Relaxed structures: Fddd Sc2Se3(001) on Pnma YAlO3(100)

2 cells of Sc2Se3(001) on 2 of YAlO3(100), with [100] along [010]; the film is strained by −4.3% and −4.7% in the plane and +2.4% along its normal. The learned potential PET-MAD placed the film on the substrate, for up to three pairs of terminations. DFT then relaxed up to 6 Å on each side of the interface, with the rest of the substrate held and the rest of the film rigid, and the same atoms of each slab alone.

The interface (28 Al, 84 O, 32 Sc, 48 Se and 28 Y atoms), relaxed in r2SCAN+rVV10:
220
Lattice="0 7.3587 0 -10.336 0 0 0 0 56" pbc="T T F"
O -6.817 0.122 7.425
O -1.649 0.122 7.425
O -6.818 3.56 7.423
O -1.65 3.56 7.423
O -9.906 1.84 8.146
O -4.738 1.84 8.146
Y -7.61 5.521 8.078
Y -2.442 5.521 8.078
Al -5.29 0.093 8.426
Al -0.122 0.093 8.426
Al -5.291 3.587 8.425
Al -0.123 3.587 8.425
O -5.383 5.519 8.351
O -0.215 5.519 8.351
Y -7.716 1.843 8.505
Y -2.548 1.843 8.505
O -8.835 3.975 9.383
O -3.667 3.975 9.383
O -8.834 7.061 9.384
O -3.666 7.061 9.384
O -6.205 0.306 9.983
O -1.037 0.306 9.983
O -6.207 3.371 9.981
O -1.039 3.371 9.981
Y -10.219 5.519 10.693
Y -5.051 5.519 10.693
O -8.184 1.84 10.872
O -3.016 1.84 10.872
Al -7.756 0.017 10.982
Al -2.588 0.017 10.982
Al -7.756 3.662 10.983
Al -2.588 3.662 10.983
O -7.33 5.519 11.066
O -2.162 5.519 11.066
Y -5.219 1.84 11.31
Y -0.051 1.84 11.31
O -9.259 4.005 12.106
O -4.091 4.005 12.106
O -9.258 7.032 12.106
O -4.09 7.032 12.106
O -6.686 0.322 12.565
O -1.518 0.322 12.565
O -6.686 3.357 12.565
O -1.518 3.357 12.565
Y -7.813 5.519 13.387
Y -2.645 5.519 13.387
O -9.907 1.84 13.552
O -4.739 1.84 13.552
Al -5.168 0 13.663
Al 0 0 13.663
Al -5.168 3.679 13.663
Al 0 3.679 13.663
O -5.597 5.519 13.774
O -0.429 5.519 13.774
Y -7.691 1.84 13.939
Y -2.523 1.84 13.939
O -8.818 4.001 14.761
O -3.65 4.001 14.761
O -8.818 7.037 14.761
O -3.65 7.037 14.761
O -6.234 0.322 15.219
O -1.066 0.322 15.219
O -6.234 3.357 15.219
O -1.066 3.357 15.219
Y -10.275 5.519 16.041
Y -5.107 5.519 16.041
O -8.181 1.84 16.206
O -3.013 1.84 16.206
Al -7.752 0 16.317
Al -2.584 0 16.317
Al -7.752 3.679 16.317
Al -2.584 3.679 16.317
O -7.323 5.519 16.428
O -2.155 5.519 16.428
Y -5.229 1.84 16.593
Y -0.061 1.84 16.593
O -9.27 4.001 17.415
O -4.102 4.001 17.415
O -9.27 7.037 17.415
O -4.102 7.037 17.415
O -6.686 0.322 17.873
O -1.518 0.322 17.873
O -6.686 3.357 17.873
O -1.518 3.357 17.873
Y -7.813 5.519 18.695
Y -2.645 5.519 18.695
O -9.907 1.84 18.86
O -4.739 1.84 18.86
Al -5.168 0 18.971
Al 0 0 18.971
Al -5.168 3.679 18.971
Al 0 3.679 18.971
O -5.597 5.519 19.082
O -0.429 5.519 19.082
Y -7.691 1.84 19.247
Y -2.523 1.84 19.247
O -3.635 3.998 20.046
O -8.803 7.04 20.046
O -8.807 4.002 20.059
O -3.639 7.036 20.059
O -6.229 0.321 20.552
O -1.062 0.313 20.555
O -6.23 3.366 20.555
O -1.061 3.358 20.552
Y -10.281 5.517 21.323
Y -5.114 5.52 21.324
O -8.169 1.841 21.521
O -3 1.837 21.521
Al -7.76 0.003 21.625
Al -2.592 3.676 21.625
Al -2.581 0.004 21.651
Al -7.749 3.675 21.651
O -7.325 5.522 21.767
O -2.156 5.516 21.767
Y -0.075 1.826 21.941
Y -5.243 1.854 21.94
O -4.145 3.96 22.623
O -9.313 7.079 22.623
O -9.281 3.982 22.661
O -4.112 7.055 22.661
O -6.703 0.328 23.274
O -1.545 0.344 23.317
O -6.712 3.336 23.315
O -1.536 3.351 23.276
Y -7.771 5.544 24.053
Y -2.6 5.495 24.052
O -4.835 1.817 24.24
O -10.004 1.861 24.241
Al -10.256 3.75 24.17
Al -5.076 3.76 24.213
Al -10.244 7.279 24.213
Al -5.088 7.286 24.169
O -5.585 5.532 24.319
O -0.415 5.504 24.317
Y -7.774 1.735 24.734
Y -2.609 1.946 24.738
O -3.563 3.878 25.174
O -8.731 7.163 25.172
O -8.796 3.859 25.284
O -3.629 7.18 25.283
Se -1.124 0.019 27.035
Se -6.294 3.61 27.03
Se -1.19 3.664 27.053
Se -6.359 7.338 27.054
Sc -8.927 3.878 27.233
Sc -3.759 7.124 27.23
Sc -6.331 1.813 28.963
Se -3.752 1.784 28.972
Sc -1.163 1.824 28.971
Se -8.909 1.854 28.97
Sc -6.337 5.485 28.992
Sc -1.171 5.512 28.989
Se -3.746 5.344 29.128
Se -8.927 5.651 29.132
Se -6.287 3.649 30.942
Se -1.21 3.661 30.94
Se -6.379 7.334 30.937
Se -1.119 7.344 30.94
Sc -8.917 3.655 30.995
Sc -3.749 7.338 30.996
Se -3.797 1.815 32.95
Sc -1.164 1.821 32.918
Se -8.965 5.494 32.95
Sc -6.332 5.5 32.918
Se -8.87 1.821 32.953
Se -3.702 5.5 32.953
Se -6.332 3.649 34.89
Sc -8.915 3.66 34.895
Sc -3.748 3.656 34.888
Se -1.165 3.67 34.891
Sc -8.916 7.335 34.888
Se -6.333 7.349 34.891
Sc -3.747 7.339 34.895
Se -1.163 7.329 34.89
Se -8.868 1.815 36.831
Se -3.799 1.821 36.831
Se -8.967 5.5 36.831
Se -3.7 5.494 36.831
Sc -1.165 1.82 36.864
Sc -6.333 5.499 36.864
Se -6.381 3.664 38.841
Sc -3.749 3.659 38.807
Se -1.117 3.655 38.84
Sc -8.917 7.338 38.807
Se -6.285 7.334 38.84
Se -1.213 7.343 38.841
Se -8.916 1.83 40.779
Sc -6.331 1.821 40.776
Se -3.748 1.809 40.782
Sc -1.164 1.818 40.785
Se -8.916 5.488 40.782
Sc -6.332 5.497 40.785
Se -3.748 5.51 40.779
Sc -1.163 5.5 40.776
Se -6.381 3.656 42.721
Se -1.118 3.661 42.72
Se -6.286 7.34 42.72
Se -1.213 7.335 42.721
Sc -3.749 3.659 42.754
Sc -8.917 7.339 42.754
Sc -6.335 1.82 44.627
Sc -1.167 5.5 44.627
Se -8.959 1.82 44.72
Se -3.71 1.817 44.724
Se -8.878 5.496 44.724
Se -3.791 5.499 44.72
Se -1.174 0.06 46.559
Se -1.16 3.583 46.562
Se -6.342 3.739 46.559
Se -6.328 7.263 46.562
Sc -8.919 3.661 46.728
Sc -3.75 3.662 46.717
Sc -8.918 7.342 46.717
Sc -3.751 7.34 46.728
Sc -6.337 1.823 48.269
Sc -1.169 5.503 48.269
Se -8.85 1.822 48.651
Se -3.825 1.814 48.652
Se -8.993 5.493 48.652
Se -3.682 5.501 48.651

The strained slab of Fddd Sc2Se3(001) alone (32 Sc and 48 Se atoms), relaxed in r2SCAN+rVV10:
80
Lattice="0 7.3587 0 -10.336 0 0 0 0 35.84" pbc="T T F"
Se -6.391 3.65 7.089
Se -1.084 3.657 7.089
Se -6.252 7.336 7.089
Se -1.224 7.329 7.089
Sc -8.906 3.653 7.439
Sc -3.738 7.333 7.439
Sc -6.322 1.814 9.023
Sc -1.154 1.814 9.033
Sc -6.322 5.493 9.032
Sc -1.154 5.494 9.022
Se -8.9 1.749 9.164
Se -3.745 1.877 9.166
Se -3.732 5.429 9.164
Se -8.912 5.556 9.166
Se -1.201 3.649 11.017
Se -6.275 3.657 11.017
Se -6.369 7.329 11.017
Se -1.107 7.336 11.017
Sc -8.906 3.651 11.114
Sc -3.738 7.331 11.114
Se -8.86 1.815 13.035
Se -3.787 1.809 13.033
Sc -1.154 1.815 13.001
Se -8.955 5.488 13.033
Sc -6.322 5.495 13.001
Se -3.692 5.495 13.035
Se -6.321 3.643 14.973
Sc -8.905 3.654 14.978
Sc -3.738 3.65 14.971
Se -1.155 3.664 14.974
Sc -8.906 7.329 14.971
Se -6.323 7.344 14.974
Sc -3.737 7.334 14.978
Se -1.153 7.323 14.973
Se -8.858 1.809 16.914
Se -3.789 1.815 16.914
Sc -1.154 1.814 16.946
Se -8.957 5.494 16.914
Sc -6.322 5.493 16.946
Se -3.69 5.488 16.914
Se -1.107 3.649 18.923
Se -6.371 3.658 18.924
Sc -3.739 3.653 18.89
Sc -8.907 7.332 18.89
Se -6.275 7.329 18.923
Se -1.203 7.337 18.924
Se -8.906 1.824 20.861
Sc -6.321 1.815 20.859
Se -3.738 1.803 20.865
Sc -1.154 1.812 20.868
Se -8.906 5.483 20.865
Sc -6.322 5.491 20.868
Se -3.738 5.504 20.861
Sc -1.153 5.494 20.859
Se -6.371 3.65 22.804
Sc -3.739 3.654 22.837
Se -1.107 3.655 22.803
Sc -8.907 7.333 22.837
Se -6.275 7.334 22.803
Se -1.203 7.329 22.804
Sc -6.325 1.815 24.71
Sc -1.157 5.494 24.71
Se -8.948 1.814 24.803
Se -3.7 1.811 24.807
Se -8.867 5.49 24.807
Se -3.78 5.494 24.803
Se -1.163 0.054 26.642
Se -1.15 3.578 26.645
Se -6.332 3.733 26.642
Se -6.318 7.257 26.645
Sc -8.909 3.655 26.811
Sc -3.74 3.656 26.8
Sc -8.908 7.336 26.8
Sc -3.741 7.334 26.811
Sc -6.327 1.818 28.352
Sc -1.159 5.497 28.352
Se -8.839 1.816 28.734
Se -3.815 1.808 28.735
Se -8.983 5.488 28.735
Se -3.671 5.495 28.734
